Relaxed structures from a DFT study of an O vacancy near the interface of amorphous Al2O3 on amorphous SiO2

They can include metastable forms and reference structures, such as a clean host or a free molecule. Learned potentials proposed many of the starting structures, and made any amorphous part.

A periodic cell (Al52O147Si35, charge +1, net moment 1 μB), relaxed in r2SCAN:
234
Lattice="11 0 0 0 11 0 0 0 24.3453" pbc="T T T"
Al 2.488 8.207 0.089
Al 5.427 0.955 0.186
Al 2.575 2.897 0.228
O 2.983 6.25 0.233
Si 7.196 7.356 0.389
O 4.282 8.606 0.434
O 1.151 1.919 0.495
Si 8.997 5.077 0.506
O 4.107 2.081 0.628
Al 6.122 4.774 0.62
O 2.439 10.154 0.657
Al 0.986 0.15 0.76
Al 10.598 2.748 0.939
O 9.51 1.476 1.235
O 7.752 4.273 1.237
O 6.128 6.485 1.319
Al 9.937 7.698 1.281
O 8.171 8.204 1.405
Al 3.903 9.954 1.622
O 9.724 5.963 1.706
O 1.844 7.779 1.69
O 5.247 0.074 1.766
O 2.711 3.77 1.862
Al 2.492 6.13 2.005
O 5.525 4.011 2.078
Al 4.229 2.912 2.264
O 0.033 3.559 2.464
O 0.762 10.747 2.502
Al 8.558 1.126 2.595
O 10.549 8.52 2.654
Al 1.425 9.068 2.84
O 7.588 10.674 2.933
Al 7.158 3.944 3.059
Al 10.361 5.08 3.14
Al 5.534 6.567 3.086
Al 7.686 8.919 3.119
O 7.135 2.115 3.155
O 3.243 9.607 3.204
Al 5.955 0.688 3.328
O 1.349 5.495 3.303
O 3.768 6.34 3.253
Al 1.586 3.614 3.362
O 6.199 8.104 3.498
O 4.486 1.867 3.657
O 8.771 4.353 3.73
Al 0.402 0.729 3.899
O 9.722 1.304 3.926
O 1.709 1.888 3.913
O 6.287 5.285 4.103
O 10.08 6.277 4.4
Al 10.408 7.971 4.372
O 1.234 8.314 4.397
O 2.897 3.933 4.579
O 5.538 10.567 4.674
Al 2.805 5.738 4.798
Al 3.914 9.809 4.849
Al 3.203 2.032 4.953
Al 9.492 2.342 5.335
O 10.9 3.389 5.373
Al 8.936 5.269 5.366
O 0.366 10.795 5.413
O 3.061 0.234 5.571
Al 6.107 5.697 5.908
O 7.741 6.539 5.876
O 3.529 8.421 5.89
O 8.349 3.539 6.006
O 4.236 5.696 5.96
O 8.118 9.666 5.971
Al 1.4 8.196 6.125
O 10.46 8.466 6.113
Al 6.618 10.66 6.092
O 1.733 6.451 6.254
Al 9.818 10.217 6.364
O 6.606 1.285 6.532
Al 1.664 0.011 6.598
O 9.539 1.108 6.606
O 3.43 2.566 6.676
O 5.935 4.102 6.735
Al 7.356 8.108 6.767
Al 4.199 4.141 6.911
O 9.963 5.438 6.876
Al 7.116 2.823 6.994
Al 10.885 3.955 7.006
O 5.973 9.336 7.085
O 5.984 6.907 7.439
Al 4.279 7.654 7.359
O 1.582 9.443 7.469
O 1.522 4.181 7.594
O 1.215 1.33 7.672
Al 1.712 5.899 8.024
Al 9.578 6.592 8.134
Al 10.446 1.197 8.239
Al 2.367 2.699 8.183
O 9.999 10.375 8.166
O 10.043 3.021 8.315
O 8.432 8.011 8.286
O 3.389 6.434 8.375
O 3.925 8.991 8.557
O 4.034 3.797 8.733
O 0.244 6.775 8.696
O 7.248 3.082 8.784
Al 5.591 9.695 8.821
O 8.351 5.552 8.971
Al 2.31 9.345 9.097
O 7.239 10.477 9.125
Al 8.768 9.608 9.164
Al 8.842 3.844 9.367
Al 6.884 6.613 9.362
O 5 0.277 9.531
Al 5.69 3.636 9.492
O 5.634 5.352 9.824
O 6.007 8.2 9.767
O 1.908 2.66 9.889
O 1.841 5.375 9.902
Al 3.76 5.502 9.957
O 2.35 10.82 10.031
O 10.81 0.99 10.113
Al 6.642 0.76 10.291
O 1.838 8.097 10.419
Al 0.592 6.673 10.507
O 8.271 1.371 10.715
Al 1.518 1.226 10.819
O 9.925 4.164 10.769
O 9.287 9.921 10.79
O 5.764 2.539 10.898
O 10.033 7.309 10.969
Al 4.032 10.9 10.973
Si 9.56 0.465 11.09
Al 1.541 3.99 11.102
O 7.394 6.917 11.18
O 4.075 6.819 11.252
O 3.304 4.189 11.546
Al 5.715 7.77 11.463
Si 2.982 7.997 11.625
O 3.964 9.245 11.572
O 5.866 0.028 11.783
O 7.636 3.985 11.8
O 3.058 0.945 12.039
Si 8.811 7.153 12.007
O 0.948 5.543 12.113
O 0.935 2.512 12.167
Si 9.17 4.344 12.21
Si 6.382 3.14 12.327
O 10.112 0.736 12.594
O 9.132 5.802 12.857
O 2.185 7.662 12.979
Si 3.735 4.109 13.123
O 5.357 4.153 13.076
O 5.942 8.222 13.092
O 8.572 8.321 13.098
Si 10.737 2.089 13.244
Si 6.178 0.405 13.346
O 6.789 1.918 13.297
O 9.714 3.321 13.314
Si 1.634 6.194 13.468
Si 3.317 1.139 13.657
O 3.307 2.739 13.888
O 2.926 5.291 13.889
Si 7.221 8.716 13.921
O 4.732 0.484 14.065
O 7.162 10.357 14.051
O 2.195 0.321 14.457
O 0.569 6.386 14.636
O 0.133 1.772 14.763
O 7.247 8.036 15.372
Si 1.073 0.719 15.564
Si 10.992 6.574 16.141
O 0.3 10.435 16.117
O 9.803 5.514 16.44
O 10.411 8.066 16.386
O 1.798 1.43 16.786
Si 6.948 7.987 16.953
O 1.216 6.327 17.151
O 5.472 7.388 17.236
Si 10.758 9.398 17.242
O 7.106 9.54 17.47
O 1.769 3.823 17.645
O 7.863 6.838 17.627
O 8.222 1.28 17.659
Si 8.885 5.603 17.788
O 8.232 4.105 18
O 3.278 8.391 17.954
O 9.519 10.047 18.031
Si 1.905 2.303 18.119
Si 1.927 5.327 18.189
O 3.488 5.759 18.197
Si 8.053 10.694 18.162
Si 4.291 7.172 18.291
O 0.784 9.007 18.418
Si 8.062 2.611 18.645
O 3.348 2.039 18.809
O 9.827 6.122 19.002
Si 2.262 9.037 19.024
O 0.792 1.835 19.22
O 6.581 2.373 19.294
O 2.647 10.565 19.271
O 1.207 5.355 19.651
O 7.426 10.887 19.658
Si 3.387 0.839 19.902
O 9.116 2.503 19.892
O 4.776 7.257 19.854
O 4.896 0.449 20.191
Si 6.393 1.027 20.203
Si 10.764 5.792 20.28
O 2.422 8.161 20.386
Si 0.859 1.448 20.812
O 9.857 4.739 21.097
Si 3.736 7.5 21.085
O 0.046 0.12 21.218
O 2.452 1.296 21.173
Si 9.641 3.18 21.279
O 0.072 6.882 21.392
O 6.62 1.39 21.735
O 0.112 2.6 21.663
O 3.441 6.156 21.937
O 4.416 8.545 22.117
O 10 9.014 22.131
O 8.574 2.913 22.467
Si 10.188 10.564 22.495
Si 0.065 7.894 22.636
O 8.764 0.303 22.691
Si 7.765 1.558 22.85
O 1.591 8.298 22.988
O 2.629 3.996 23.286
Si 3.551 5.307 23.31
Si 5.144 9.08 23.423
O 5.175 10.657 23.443
O 5.091 4.894 23.625
O 6.567 8.32 23.639
O 10.947 10.598 23.9
O 8.045 6.147 24.013
O 10.476 7.376 24.055
O 6.946 1.711 24.241
O 10.094 4.096 24.286

A periodic cell (Al52O147Si35), relaxed in r2SCAN:
234
Lattice="11 0 0 0 11 0 0 0 24.3453" pbc="T T T"
Al 5.36 1.002 0.11
Al 2.444 2.828 0.143
Al 2.222 8.838 0.055
Si 7.086 7.467 0.229
O 4.047 8.991 0.233
O 0.925 1.973 0.312
Si 8.774 5.18 0.329
O 3.17 6.008 0.317
O 4.029 2.097 0.543
Al 5.908 4.805 0.546
Al 10.511 2.914 0.811
Al 0.293 0.34 0.893
O 1.763 10.305 0.852
O 7.563 4.345 1.089
O 6.04 6.544 1.14
Al 9.814 7.724 1.14
O 8.093 8.313 1.23
O 9.645 1.491 1.315
O 9.379 6.022 1.623
O 2.138 8.019 1.634
O 5.289 0.157 1.692
O 2.516 3.611 1.809
Al 2.619 6.378 1.895
Al 4.446 9.623 1.898
O 5.335 4.08 2.037
Al 4.079 2.898 2.188
O 10.915 3.747 2.357
O 10.753 8.309 2.426
Al 8.551 1.242 2.647
Al 1.469 9.458 2.585
O 5.705 8.583 2.654
O 0.351 10.893 2.682
O 7.58 10.801 2.831
Al 5.521 6.809 2.884
O 7.066 2.243 2.994
Al 6.968 4.065 2.973
Al 9.86 4.99 2.954
Al 7.495 9.047 3.018
O 1.423 5.848 3.142
O 3.23 10.006 3.114
Al 5.955 0.857 3.234
O 3.834 6.51 3.197
Al 1.46 3.737 3.274
O 4.392 1.967 3.642
Al 0.339 7.241 3.706
O 8.546 4.255 3.767
O 6.337 5.606 3.874
O 1.546 2.063 4.019
Al 0.254 0.875 4.089
O 9.562 1.446 4.079
O 10.161 6.115 4.233
O 1.323 8.561 4.299
O 2.781 4.1 4.418
Al 3.055 5.808 4.713
Al 3.877 10.393 4.705
O 5.584 10.83 4.651
Al 3.141 2.381 5.023
O 10.74 3.482 5.443
Al 9.181 5.143 5.448
Al 8.035 8.204 5.501
O 0.301 10.836 5.543
O 2.995 0.596 5.635
Al 9.351 2.382 5.554
O 3.646 8.903 5.631
Al 6.231 5.973 5.735
O 4.397 5.735 5.802
O 8.01 6.385 5.825
Al 1.958 8.427 5.915
O 8.067 10.071 5.915
O 1.978 6.666 6.055
O 6.138 7.744 6.105
Al 6.611 0.027 6.165
O 8.396 3.688 6.231
O 9.801 8.374 6.288
O 6.645 1.692 6.484
Al 9.75 10.307 6.493
Al 1.625 0.181 6.662
O 3.528 3.014 6.701
O 9.56 1.197 6.802
O 10.322 5.59 6.783
Al 4.833 8.585 6.887
O 6.089 4.626 7.01
Al 10.95 4.003 7.103
Al 7.057 3.182 7.197
Al 4.334 4.614 7.267
O 5.746 10.03 7.272
O 1.749 9.526 7.361
Al 9.886 7.08 7.617
O 1.287 1.506 7.738
O 1.55 4.295 7.683
Al 1.848 6.02 7.786
Al 2.523 2.869 8.277
O 3.538 5.938 8.323
O 10.171 10.467 8.255
Al 10.527 1.316 8.383
O 10.132 3.128 8.425
O 0.524 7.035 8.478
O 4.073 8.817 8.515
O 8.633 5.664 8.741
O 8.866 8.118 8.699
O 7.308 3.257 8.99
O 4.241 3.673 8.991
Al 2.493 9.403 9.028
Al 5.788 9.648 9.021
Al 9 9.724 9.336
Al 8.938 4.05 9.373
Al 7.769 6.994 9.449
O 7.392 10.427 9.383
O 5.114 0.165 9.726
O 6.261 7.951 9.659
Al 5.804 3.665 9.89
O 1.938 2.77 9.962
O 2.472 10.897 9.959
Al 3.72 5.39 10.137
O 10.864 1.061 10.226
O 1.786 5.487 10.214
Al 0.717 6.917 10.259
O 1.938 8.249 10.329
O 5.625 5.319 10.416
Al 6.716 0.687 10.555
Al 1.615 1.271 10.834
O 9.745 4.177 10.919
O 9.558 9.916 10.948
O 8.329 1.287 10.98
O 4.032 6.91 11.138
Al 4.069 10.866 11.11
O 5.919 2.436 11.171
O 7.804 6.753 11.187
O 10.36 7.275 11.222
Si 9.684 0.47 11.277
Al 1.549 3.992 11.31
Al 5.888 6.997 11.256
O 3.351 4.174 11.719
Si 2.966 8.023 11.65
O 3.72 9.368 11.895
O 5.847 10.936 11.966
O 3.118 1.019 12.06
O 0.975 2.405 12.224
Si 9.086 7.099 12.182
O 7.594 4.011 12.322
Si 9.179 4.319 12.43
O 0.927 4.987 12.635
Si 6.443 2.982 12.669
O 10.217 0.678 12.787
O 2.04 7.409 12.804
O 6.032 7.777 12.832
O 9.293 5.78 13.089
O 8.603 8.268 13.189
Si 3.715 4.039 13.319
Si 10.829 2.067 13.364
O 5.318 3.881 13.404
Si 6.102 0.25 13.535
O 9.765 3.244 13.454
O 6.862 1.699 13.568
Si 1.672 6.015 13.594
Si 3.242 1.112 13.7
Si 7.104 8.42 13.843
O 3.116 2.693 14.029
O 3.09 5.326 14.084
O 4.647 0.495 14.197
O 6.898 10.023 14.17
O 2.104 0.194 14.382
O 0.726 6.453 14.805
O 0.219 1.808 14.905
O 7.06 7.726 15.308
Si 1.086 0.623 15.573
O 0.201 10.413 16.137
Si 0.02 6.513 16.235
O 9.808 5.452 16.427
O 10.411 7.991 16.499
O 1.965 1.221 16.771
Si 6.873 7.803 16.904
O 1.141 6.173 17.336
O 5.426 7.168 17.282
Si 10.704 9.373 17.275
O 7.058 9.379 17.387
O 8.178 1.147 17.574
O 7.851 6.729 17.622
O 1.593 3.598 17.725
Si 8.87 5.49 17.754
O 8.212 3.986 17.881
O 3.136 8.061 17.857
Si 1.846 2.066 18.123
O 9.434 9.94 18.079
Si 7.957 10.57 18.104
Si 1.855 5.094 18.279
O 3.438 5.476 18.255
Si 4.208 6.919 18.282
O 0.771 9.097 18.443
Si 8.018 2.503 18.524
O 3.235 1.943 18.946
Si 2.275 8.899 18.921
O 9.777 5.926 19.032
O 2.96 10.337 19.049
O 0.715 1.365 19.09
O 6.5 2.302 19.096
O 7.288 10.826 19.578
O 9.039 2.424 19.814
O 1.157 5.129 19.752
O 4.667 7.122 19.843
Si 3.355 0.634 19.897
Si 6.336 1.045 20.122
O 4.864 0.463 20.33
Si 10.71 5.62 20.32
O 2.329 8.09 20.331
Si 0.736 1.151 20.719
O 2.28 0.8 21.123
Si 3.643 7.471 21.059
Si 9.693 3.006 21.192
O 9.782 4.598 21.172
O 10.708 0.061 21.302
O 0.241 2.544 21.356
O 0.055 6.761 21.379
O 6.67 1.645 21.562
O 3.348 6.195 21.992
O 4.309 8.65 21.956
O 9.836 8.826 22.124
O 8.89 2.494 22.501
Si 9.846 10.383 22.515
Si 0.003 7.796 22.596
O 8.328 10.946 22.596
Si 7.696 1.427 22.767
O 1.47 8.404 22.935
O 2.561 3.934 23.198
Si 5.007 9.27 23.236
O 5.154 10.838 23.205
Si 3.521 5.222 23.276
O 5.085 4.766 23.42
O 6.372 8.446 23.56
O 7.928 6.284 23.807
O 10.498 7.205 24.018
O 10.454 10.498 23.988
O 6.915 1.71 24.153
O 9.899 4.202 24.18

A periodic cell (Al52O147Si35, charge +2), relaxed in HSE06:
234
Lattice="11 0 0 0 11 0 0 0 24.3453" pbc="T T T"
Al 2.365 8.189 0.139
Al 5.452 0.991 0.153
Al 2.552 2.869 0.209
Si 7.079 7.343 0.241
O 2.878 6.296 0.291
O 4.155 8.655 0.393
O 1.12 1.904 0.508
Si 8.927 5.105 0.509
O 4.099 2.071 0.593
Al 6.036 4.773 0.636
Al 0.802 0.17 0.847
Al 10.587 2.769 0.929
O 2.3 10.153 0.911
O 7.682 4.312 1.236
O 8.013 8.303 1.168
O 9.619 1.409 1.289
O 6.067 6.505 1.263
Al 9.732 7.744 1.377
Al 3.937 10.033 1.561
O 5.29 0.111 1.739
O 9.629 5.996 1.735
O 1.63 7.807 1.743
O 2.675 3.698 1.843
O 5.48 3.995 2.088
Al 2.425 6.197 2.051
Al 4.196 2.88 2.25
O 10.99 3.572 2.461
Al 8.575 1.156 2.614
O 0.548 10.607 2.576
Al 1.688 9.226 2.807
Al 7.747 8.966 2.889
O 7.613 10.702 2.907
O 9.538 8.482 3.045
O 7.14 2.136 3.125
Al 7.12 3.968 3.057
Al 10.295 5.057 3.14
Al 5.543 6.624 3.051
O 3.754 6.409 3.237
O 3.391 9.643 3.207
Al 5.975 0.714 3.315
Al 1.562 3.573 3.311
O 1.354 5.472 3.303
O 6.379 8.085 3.454
O 4.474 1.839 3.638
O 8.724 4.372 3.741
Al 0.351 0.696 3.945
O 1.679 1.828 3.856
O 9.69 1.295 3.982
O 6.258 5.328 4.057
O 1.155 8.384 4.256
O 10.143 6.205 4.45
O 2.865 3.875 4.51
Al 10.445 7.887 4.473
O 5.606 10.588 4.668
Al 2.789 5.67 4.774
Al 3.18 2.049 4.928
Al 3.992 9.886 4.883
Al 9.502 2.291 5.417
O 10.907 3.333 5.422
Al 8.96 5.218 5.413
O 0.398 10.779 5.454
O 3.075 0.264 5.564
Al 6.093 5.722 5.847
O 3.481 8.477 5.838
O 4.195 5.607 5.901
O 7.791 6.498 5.879
O 8.204 9.599 5.866
O 8.392 3.524 6.036
Al 1.492 8.257 6.04
Al 6.745 10.672 6.05
O 10.54 8.445 6.134
O 1.75 6.498 6.203
Al 9.867 10.176 6.408
O 6.727 1.305 6.459
Al 1.698 0.035 6.623
O 9.572 1.049 6.659
O 3.433 2.59 6.657
O 5.97 4.13 6.709
Al 7.35 8.086 6.744
Al 4.239 4.138 6.921
O 9.982 5.406 6.924
Al 7.131 2.846 7.001
Al 10.889 3.917 7.049
O 5.88 7.016 7.14
O 6.08 9.43 7.087
Al 4.229 7.668 7.308
O 1.637 9.457 7.46
O 1.529 4.199 7.595
O 1.242 1.344 7.69
Al 1.707 5.922 8.002
Al 2.386 2.724 8.183
Al 9.586 6.565 8.165
O 10.037 10.325 8.199
Al 10.48 1.163 8.278
O 3.393 6.439 8.339
O 8.443 7.984 8.277
O 10.053 2.982 8.353
O 3.978 8.996 8.517
O 4.072 3.804 8.727
O 0.249 6.771 8.72
O 7.259 3.09 8.782
Al 5.656 9.678 8.812
O 8.391 5.536 9.055
Al 2.368 9.357 9.09
Al 8.808 9.566 9.202
O 7.292 10.439 9.18
Al 8.862 3.794 9.429
O 5.066 0.256 9.542
Al 5.714 3.637 9.509
Al 6.999 6.571 9.589
O 6.054 8.142 9.745
O 5.671 5.359 9.812
O 1.954 2.668 9.89
O 1.875 5.389 9.899
Al 3.783 5.522 9.942
O 2.42 10.823 10.033
O 10.874 0.956 10.124
Al 6.698 0.742 10.31
O 1.874 8.114 10.409
Al 0.616 6.676 10.525
O 8.339 1.379 10.673
Al 1.578 1.231 10.827
O 9.984 4.171 10.788
O 9.325 9.917 10.82
O 5.811 2.539 10.905
O 10.065 7.321 11.026
Al 4.091 10.904 10.981
Si 9.611 0.46 11.095
Al 1.587 4.003 11.104
O 4.102 6.823 11.241
O 7.426 6.965 11.29
O 3.351 4.209 11.534
Al 5.684 7.878 11.479
O 4.049 9.212 11.525
Si 3.008 7.994 11.612
O 5.913 0.036 11.806
O 7.691 3.986 11.767
O 3.102 0.928 12.051
O 0.998 5.56 12.117
Si 8.864 7.175 12.093
O 0.977 2.517 12.156
Si 9.218 4.353 12.221
Si 6.434 3.152 12.324
O 10.146 0.752 12.594
O 9.167 5.796 12.892
O 2.221 7.68 12.972
Si 3.788 4.133 13.11
O 5.411 4.168 13.06
O 5.971 8.289 13.103
Si 10.78 2.101 13.236
O 8.613 8.325 13.19
O 6.849 1.936 13.292
O 9.75 3.322 13.315
Si 6.229 0.429 13.368
Si 1.68 6.209 13.478
Si 3.366 1.161 13.666
O 3.357 2.763 13.862
O 2.983 5.315 13.875
Si 7.238 8.744 13.965
O 4.784 0.522 14.077
O 7.209 10.386 14.079
O 2.253 0.351 14.477
O 0.186 1.799 14.747
O 0.62 6.383 14.651
O 7.197 8.055 15.404
Si 1.109 0.746 15.558
Si 0.004 6.594 16.145
O 0.318 10.464 16.074
O 10.434 8.095 16.342
O 9.802 5.558 16.465
O 1.802 1.465 16.789
Si 6.914 8.009 16.987
O 1.201 6.341 17.179
Si 10.742 9.44 17.187
O 5.453 7.393 17.297
O 7.06 9.566 17.485
O 8.165 1.319 17.626
O 7.854 6.875 17.645
O 1.71 3.838 17.725
Si 8.879 5.646 17.81
O 9.484 10.095 17.937
O 8.229 4.144 18.012
O 3.234 8.382 17.957
Si 1.887 2.308 18.14
Si 8.023 10.731 18.127
Si 1.894 5.348 18.233
O 3.46 5.755 18.225
Si 4.249 7.174 18.318
O 0.745 9.078 18.387
Si 8.041 2.641 18.624
O 3.329 2.045 18.823
O 9.802 6.175 19.039
Si 2.212 9.048 19.004
O 0.784 1.786 19.221
O 6.572 2.412 19.304
O 2.656 10.549 19.292
O 7.428 10.927 19.637
O 1.181 5.43 19.696
Si 3.379 0.838 19.903
O 9.11 2.49 19.854
O 4.686 7.269 19.896
O 4.893 0.469 20.181
Si 6.384 1.052 20.184
Si 10.727 5.824 20.32
O 2.295 8.14 20.355
Si 0.853 1.42 20.81
O 9.833 4.718 21.067
Si 3.61 7.532 21.081
O 0.044 0.095 21.234
O 2.443 1.284 21.181
Si 9.635 3.163 21.234
O 10.981 6.83 21.534
O 0.096 2.579 21.641
O 6.599 1.381 21.732
O 3.361 6.227 22.008
O 4.22 8.671 22.058
O 9.932 9.009 22.147
O 8.575 2.908 22.431
Si 10.165 10.557 22.491
O 8.756 0.312 22.693
Si 10.981 7.913 22.714
Si 7.763 1.566 22.814
O 1.512 8.326 23.03
O 2.534 4.038 23.328
Si 3.453 5.345 23.352
Si 5.009 9.097 23.353
O 6.37 8.22 23.476
O 5.112 10.664 23.48
O 4.984 4.913 23.666
O 10.925 10.572 23.897
O 8.008 6.149 23.961
O 6.974 1.725 24.222
O 10.422 7.517 24.196
O 10.027 4.116 24.321

A periodic cell (Al52O147Si35, charge +2), relaxed in HSE06:
234
Lattice="11 0 0 0 11 0 0 0 24.3453" pbc="T T T"
Al 2.664 2.762 0.001
Al 1.881 9.146 0.021
Al 5.549 0.992 0.119
Si 7.143 7.497 0.082
O 1.05 2.029 0.166
Si 8.845 5.224 0.325
O 2.97 6.113 0.289
O 3.814 8.896 0.287
O 4.239 2.087 0.529
Al 5.979 4.899 0.568
Al 10.722 3.03 0.771
O 2.271 10.748 0.781
O 8.207 8.45 0.898
Al 0.566 0.498 0.964
O 7.633 4.393 1.063
O 6.215 6.643 1.159
Al 9.893 7.768 1.166
O 9.924 1.53 1.312
Al 3.822 10.293 1.471
O 2.595 3.474 1.617
O 9.453 6.091 1.627
O 1.562 8.22 1.631
O 5.386 0.036 1.662
Al 2.609 6.706 1.832
O 5.433 4.079 1.998
Al 4.145 2.947 2.256
O 0.065 3.898 2.311
Al 8.638 1.341 2.512
Al 8.025 9.127 2.618
O 0.583 10.883 2.69
O 9.776 8.528 2.807
O 7.792 10.829 2.752
O 4.065 6.862 2.929
Al 5.835 6.898 2.908
O 7.123 2.215 2.979
Al 7.01 4.046 2.962
Al 10.007 5.104 2.987
Al 1.539 9.411 2.975
Al 1.701 3.86 3.063
O 3.243 9.909 3.116
Al 6.032 0.743 3.194
O 1.904 5.699 3.167
O 6.795 8.225 3.351
O 4.441 1.71 3.504
O 8.608 4.371 3.659
O 3.421 3.892 3.905
O 6.18 5.476 3.934
Al 0.318 1.021 4.022
O 9.637 1.554 3.958
O 1.56 2.268 4.003
Al 3.486 5.64 4.141
O 10.279 6.147 4.339
Al 10.412 7.87 4.381
O 1.083 8.503 4.418
O 5.631 10.697 4.59
Al 3.934 10.301 4.703
Al 3.226 2.31 4.871
Al 9.263 2.443 5.436
Al 9.097 5.133 5.447
O 0.27 10.95 5.436
O 2.989 0.561 5.522
O 10.548 3.625 5.547
O 3.511 8.805 5.577
O 4.173 5.872 5.713
Al 6.127 5.945 5.744
O 7.901 6.428 5.701
O 9.672 8.614 5.736
O 8.104 3.637 5.968
Al 1.836 8.378 6.053
O 7.839 9.966 6.186
Al 6.405 10.96 6.205
Al 9.612 10.407 6.3
O 6.343 1.627 6.442
Al 7.904 8.115 6.366
O 3.188 3.146 6.459
Al 1.595 0.236 6.563
O 9.415 1.207 6.64
O 6.056 7.575 6.567
O 1.64 6.906 6.782
O 5.855 4.569 6.904
Al 4.585 8.427 6.912
Al 6.865 3.12 7.04
Al 4.077 4.619 7.124
O 9.84 5.473 7.074
Al 10.73 3.985 7.247
O 5.376 9.987 7.19
O 1.686 9.663 7.357
O 1.156 1.505 7.663
O 1.305 4.291 7.847
O 8.517 7.997 8.148
O 9.992 10.405 8.066
Al 2.354 2.859 8.193
Al 10.39 1.227 8.275
Al 1.632 5.986 8.251
O 3.443 5.76 8.416
Al 9.453 6.511 8.389
O 9.873 2.982 8.463
O 3.905 8.689 8.553
O 4.084 3.333 8.705
O 7.154 3.098 8.814
O 0.075 6.773 8.947
Al 5.589 9.595 8.93
Al 2.361 9.391 8.998
Al 8.781 9.552 9.036
O 7.223 10.345 9.147
O 8.282 5.51 9.303
Al 5.579 3.416 9.567
O 5.022 0.102 9.703
Al 8.71 3.696 9.657
O 1.821 2.718 9.925
Al 6.837 6.351 9.91
O 6.044 8.027 9.858
O 5.549 5.124 10.018
O 2.419 10.81 10.033
O 10.853 0.883 10.086
Al 3.698 5.372 10.183
O 1.75 5.551 10.255
O 1.834 8.2 10.311
Al 6.676 0.602 10.381
O 8.335 1.257 10.617
Al 0.532 6.871 10.638
O 9.346 9.789 10.664
Al 1.543 1.216 10.789
O 10.07 4.094 10.878
Si 9.606 0.32 11.031
O 5.835 2.344 10.961
Al 4.014 10.821 11.081
Al 1.364 3.928 11.217
O 4.072 6.8 11.29
O 10.016 7.213 11.349
O 7.289 6.846 11.549
Si 2.902 7.912 11.544
O 3.3 4.129 11.561
Al 5.606 7.899 11.627
O 7.783 3.826 11.651
O 3.935 9.144 11.665
O 5.993 10.874 11.909
O 3.132 0.933 12.084
O 0.908 2.27 12.19
Si 6.498 3.04 12.307
Si 9.292 4.232 12.309
Si 8.757 7.035 12.32
O 10.054 0.542 12.569
O 0.85 4.946 12.597
O 1.855 7.352 12.637
O 5.458 4.071 13.003
Si 3.827 4.099 13.115
O 9.032 5.615 13.066
Si 10.706 1.871 13.245
O 6.938 1.865 13.312
O 5.885 8.312 13.251
O 8.543 8.251 13.338
Si 6.272 0.376 13.444
O 9.67 3.093 13.351
Si 1.643 5.952 13.552
Si 3.387 1.168 13.693
O 3.346 2.769 13.908
O 3.14 5.366 13.876
O 4.818 0.565 14.114
Si 7.178 8.709 14.102
O 7.195 10.345 14.254
O 2.305 0.309 14.494
O 0.112 1.573 14.759
O 0.739 6.359 14.79
O 7.175 7.949 15.497
Si 1.112 0.587 15.551
O 0.387 10.236 15.984
Si 0.029 6.457 16.237
O 9.801 5.419 16.452
O 10.425 7.935 16.467
O 1.73 1.283 16.835
Si 6.914 7.877 17.073
Si 10.773 9.336 17.176
O 1.186 6.162 17.301
O 5.459 7.246 17.337
O 8.112 1.215 17.65
O 7.065 9.43 17.581
O 7.869 6.742 17.705
O 1.751 3.644 17.781
Si 8.877 5.494 17.797
O 3.205 8.227 17.902
O 9.514 10.052 17.858
O 8.191 4.012 17.996
Si 8.045 10.619 18.138
Si 1.925 2.107 18.182
Si 1.936 5.154 18.295
O 3.489 5.603 18.271
Si 4.236 7.048 18.334
O 0.776 9.104 18.401
Si 8.077 2.529 18.658
O 3.402 1.867 18.801
O 9.843 5.957 19.011
Si 2.25 8.951 18.976
O 0.88 1.537 19.307
O 2.824 10.393 19.337
O 6.696 2.3 19.5
O 7.559 10.791 19.685
O 9.255 2.428 19.793
O 1.228 5.202 19.757
Si 3.504 0.71 19.93
O 4.683 7.23 19.893
O 5.016 0.383 20.258
Si 6.527 0.887 20.293
Si 10.772 5.668 20.289
O 2.268 8.02 20.299
Si 0.996 1.286 20.913
O 9.902 4.627 21.144
Si 3.599 7.514 21.071
O 2.597 1.189 21.221
Si 9.728 3.058 21.21
O 0.004 6.827 21.355
O 0.178 2.471 21.63
O 0.312 10.96 21.551
O 6.83 1.031 21.854
O 3.331 6.234 21.986
O 4.179 8.734 21.961
O 9.92 8.92 22.274
O 8.647 2.779 22.381
Si 0.048 7.783 22.608
Si 10.34 10.396 22.706
Si 7.944 1.439 22.915
O 1.511 8.409 22.881
O 9.072 0.302 23.024
O 2.698 3.946 23.135
Si 3.497 5.326 23.305
Si 4.821 9.203 23.322
O 4.988 10.773 23.405
O 5.082 4.989 23.508
O 6.222 8.392 23.517
O 8.014 6.296 23.743
O 10.611 7.223 24.07
O 9.965 4.242 24.171
O 0.074 10.201 24.205
O 7.159 1.601 24.316
